Relaxed structures: F-43m ScPdSb(100) on I4/mmm Sr3Ti2O7(001)

4 cells of ScPdSb(100) on 5 of Sr3Ti2O7(001), with [01-1] along [2-10]; the film is strained by −2.6% and −2.6% in the plane and +3.2% along its normal. The learned potential PET-MAD placed the film on the substrate, for up to three pairs of terminations. DFT then relaxed up to 6 Å on each side of the interface, with the rest of the substrate held and the rest of the film rigid, and the same atoms of each slab alone.

The interface (70 O, 28 Pd, 28 Sb, 28 Sc, 30 Sr and 20 Ti atoms), relaxed in r2SCAN+rVV10:
204
Lattice="3.896 7.7921 0 -7.7921 3.896 0 0 0 56" pbc="T T F"
O -3.9 3.893 6.797
O -0.004 3.893 6.797
O -3.9 7.789 6.797
O -0.004 7.789 6.797
O 3.892 7.789 6.797
Sr -1.94 1.952 6.998
Sr -5.836 5.848 6.998
Sr -1.94 5.848 6.998
Sr 1.956 5.848 6.998
Sr -1.94 9.744 6.998
O -0.001 1.946 8.746
Ti -7.787 3.898 8.706
O -5.845 3.894 8.746
Ti -3.891 3.898 8.706
O -1.949 3.894 8.746
Ti 0.005 3.898 8.706
O 1.947 3.894 8.746
O -3.897 5.842 8.746
O -0.001 5.842 8.746
Ti -3.891 7.794 8.706
O -1.949 7.79 8.746
Ti 0.005 7.794 8.706
O 1.947 7.79 8.746
O -3.897 9.738 8.746
O -0.001 9.738 8.746
Sr -1.943 1.949 10.729
O -3.898 3.894 10.714
O -0.002 3.894 10.714
Sr -5.839 5.845 10.729
Sr -1.943 5.845 10.729
Sr 1.953 5.845 10.729
O -3.898 7.79 10.714
O -0.002 7.79 10.714
O 3.894 7.79 10.714
Sr -1.943 9.741 10.729
Ti 0 0 12.683
O -3.896 1.948 12.654
O 0 1.948 12.654
O -5.844 3.896 12.654
Ti -3.896 3.896 12.683
O -1.948 3.896 12.654
Ti 0 3.896 12.683
O 1.948 3.896 12.654
O -3.896 5.844 12.654
O 0 5.844 12.654
Ti -3.896 7.792 12.683
O -1.948 7.792 12.654
Ti 0 7.792 12.683
O 1.948 7.792 12.654
O -3.896 9.74 12.654
Sr -1.948 1.948 14.451
Sr -5.844 5.844 14.451
Sr -1.948 5.844 14.451
Sr 1.948 5.844 14.451
Sr -1.948 9.74 14.451
O 0 0 14.64
O -3.896 3.896 14.64
O 0 3.896 14.64
O -3.896 7.792 14.64
O 0 7.792 14.64
O -1.948 1.948 16.926
O -5.844 5.844 16.926
O -1.948 5.844 16.926
O 1.948 5.844 16.926
O -1.948 9.74 16.926
Sr 0 0 17.115
Sr -3.896 3.896 17.115
Sr 0 3.896 17.115
Sr -3.896 7.792 17.115
Sr 0 7.792 17.115
O -3.896 1.948 18.913
Ti -1.948 1.948 18.883
O 0 1.948 18.913
O -5.844 3.896 18.913
O -1.948 3.896 18.913
O 1.948 3.896 18.913
Ti -5.844 5.844 18.883
O -3.896 5.844 18.913
Ti -1.948 5.844 18.883
O 0 5.844 18.913
Ti 1.948 5.844 18.883
O -1.948 7.792 18.913
O 1.948 7.792 18.913
O -3.896 9.74 18.913
Ti -1.948 9.74 18.883
Sr -0.014 0.012 20.843
O -1.977 1.966 20.838
Sr 0.013 3.883 20.843
O -5.816 5.827 20.838
O 1.948 5.844 20.841
Sr -3.897 3.896 20.856
O -1.95 5.854 20.892
Sr -3.919 7.799 20.858
Sr 0.021 7.784 20.858
O -1.947 9.73 20.892
O -0.001 1.948 22.739
Ti -1.976 1.945 22.844
O -5.833 3.892 22.849
O -1.96 3.9 22.848
Ti -5.819 5.846 22.845
O -3.887 5.843 22.833
Ti -1.952 5.844 22.834
O -0.018 5.833 22.846
O -5.83 7.802 22.756
O 1.933 7.783 22.755
Ti -1.947 9.739 22.835
O -0.011 9.741 22.835
O -3.88 9.751 22.846
Ti 1.946 5.844 22.866
O -1.949 7.792 22.881
Sr -0.044 0.089 24.504
Sr 0.04 3.808 24.503
O -1.904 1.86 24.715
Sr -3.898 3.893 24.674
O 1.946 5.846 24.741
O -5.889 5.933 24.715
Sr -3.911 7.827 24.667
Sr 0.01 7.754 24.668
O -2.001 5.844 24.855
O -1.897 9.739 24.856
Pd -1.334 5.128 26.803
Pd -2.591 10.441 26.803
Sb -1.977 2.878 28.195
Sb -5.849 4.902 28.195
Sb 0.048 6.893 28.283
Sb -3.976 8.678 28.282
Sc 0.899 3.925 28.387
Sc -3.055 5.877 28.431
Sc 2.964 7.75 28.385
Sc -0.874 9.694 28.431
Pd -0.018 1.942 29.956
Pd -3.913 3.89 29.997
Pd 1.932 5.837 29.991
Pd -1.965 7.785 30.004
Sc -1.961 2.919 31.561
Sb 0.953 3.885 31.586
Sc -5.866 4.86 31.561
Sb -2.944 5.838 31.604
Sc -0.019 6.811 31.575
Sb 2.909 7.79 31.586
Sc -3.912 8.76 31.575
Sb -0.987 9.733 31.604
Pd -0.991 4.864 33.205
Pd -4.888 6.811 33.205
Pd 0.957 8.759 33.205
Pd -2.939 10.708 33.205
Sb -1.966 2.916 34.837
Sc 0.957 3.889 34.837
Sb -5.862 4.864 34.837
Sc -2.939 5.838 34.837
Sb -0.017 6.811 34.837
Sc 2.905 7.785 34.837
Sb -3.913 8.759 34.837
Sc -0.992 9.734 34.837
Pd -0.018 1.941 36.47
Pd -3.914 3.889 36.47
Pd 1.931 5.837 36.47
Pd -1.965 7.785 36.47
Sc -1.966 2.916 38.102
Sb 0.957 3.889 38.102
Sc -5.862 4.864 38.102
Sb -2.939 5.838 38.102
Sc -0.017 6.811 38.102
Sb 2.905 7.785 38.102
Sc -3.913 8.759 38.102
Sb -0.992 9.734 38.102
Pd -0.991 4.864 39.735
Pd -4.888 6.811 39.735
Pd 0.957 8.759 39.735
Pd -2.939 10.708 39.735
Sb -1.966 2.916 41.368
Sc 0.957 3.889 41.368
Sb -5.862 4.864 41.368
Sc -2.939 5.838 41.368
Sb -0.017 6.811 41.368
Sc 2.905 7.785 41.368
Sb -3.913 8.759 41.368
Sc -0.992 9.734 41.368
Pd -0.018 1.941 43
Pd -3.914 3.889 43
Pd 1.931 5.837 43
Pd -1.965 7.785 43
Sc -1.958 2.917 44.625
Sb 0.96 3.891 44.607
Sc -5.864 4.869 44.626
Sb -2.937 5.837 44.606
Sc -0.019 6.817 44.626
Sb 2.907 7.785 44.606
Sc -3.906 8.761 44.625
Sb -0.988 9.736 44.607
Pd -0.987 4.868 46.222
Pd -4.885 6.814 46.222
Pd 0.959 8.762 46.222
Pd -2.935 10.712 46.222
Sc 0.952 3.869 47.81
Sc -2.921 5.866 47.804
Sc 2.923 7.814 47.804
Sc -0.996 9.713 47.81
Sb -1.847 2.864 47.941
Sb -5.963 4.921 47.948
Sb -0.119 6.869 47.948
Sb -3.795 8.708 47.941
Pd -3.905 3.896 49.241
Pd 1.939 5.844 49.241

The strained slab of F-43m ScPdSb(100) alone (28 Pd, 28 Sb and 28 Sc atoms), relaxed in r2SCAN+rVV10:
84
Lattice="3.896 7.7921 0 -7.7921 3.896 0 0 0 35.84" pbc="T T F"
Pd -0.998 4.863 6.818
Pd -2.946 10.707 6.818
Sb -2.03 2.801 8.068
Sb -5.812 4.978 8.068
Sb 0.033 6.926 8.068
Sb -3.978 8.645 8.068
Sc 0.978 3.875 8.224
Sc -2.976 5.852 8.224
Sc 2.868 7.8 8.224
Sc -0.97 9.719 8.224
Pd -0.025 1.942 9.808
Pd -3.921 3.89 9.808
Pd 1.923 5.838 9.808
Pd -1.973 7.786 9.808
Sc -1.971 2.92 11.389
Sb 0.95 3.89 11.413
Sc -5.871 4.861 11.389
Sb -2.947 5.838 11.413
Sc -0.026 6.809 11.389
Sb 2.897 7.786 11.413
Sc -3.918 8.764 11.389
Sb -0.998 9.734 11.413
Pd -0.998 4.865 13.025
Pd -4.894 6.813 13.025
Pd 0.95 8.761 13.025
Pd -2.946 10.709 13.025
Sb -1.972 2.917 14.658
Sc 0.95 3.891 14.658
Sb -5.868 4.865 14.658
Sc -2.946 5.839 14.658
Sb -0.024 6.813 14.658
Sc 2.898 7.787 14.658
Sb -3.92 8.761 14.658
Sc -0.998 9.735 14.658
Pd -0.024 1.943 16.291
Pd -3.92 3.891 16.291
Pd 1.924 5.839 16.291
Pd -1.972 7.787 16.291
Sc -1.972 2.917 17.923
Sb 0.95 3.891 17.923
Sc -5.868 4.865 17.923
Sb -2.946 5.839 17.923
Sc -0.024 6.813 17.923
Sb 2.898 7.787 17.923
Sc -3.92 8.761 17.923
Sb -0.998 9.735 17.923
Pd -0.998 4.865 19.556
Pd -4.894 6.813 19.556
Pd 0.95 8.761 19.556
Pd -2.946 10.709 19.556
Sb -1.972 2.917 21.188
Sc 0.95 3.891 21.188
Sb -5.868 4.865 21.188
Sc -2.946 5.839 21.188
Sb -0.024 6.813 21.188
Sc 2.898 7.787 21.188
Sb -3.92 8.761 21.188
Sc -0.998 9.735 21.188
Pd -0.024 1.943 22.821
Pd -3.92 3.891 22.821
Pd 1.924 5.839 22.821
Pd -1.972 7.787 22.821
Sc -1.965 2.918 24.446
Sb 0.954 3.893 24.428
Sc -5.87 4.87 24.447
Sb -2.944 5.838 24.427
Sc -0.026 6.818 24.447
Sb 2.9 7.786 24.427
Sc -3.913 8.762 24.446
Sb -0.994 9.737 24.428
Pd -0.994 4.87 26.043
Pd -4.892 6.815 26.043
Pd 0.952 8.763 26.043
Pd -2.942 10.714 26.043
Sc 0.946 3.87 27.63
Sc -2.927 5.867 27.625
Sc 2.917 7.815 27.625
Sc -1.002 9.714 27.63
Sb -1.854 2.866 27.762
Sb -5.969 4.923 27.769
Sb -0.125 6.871 27.769
Sb -3.802 8.71 27.762
Pd -3.911 3.897 29.061
Pd 1.933 5.845 29.061
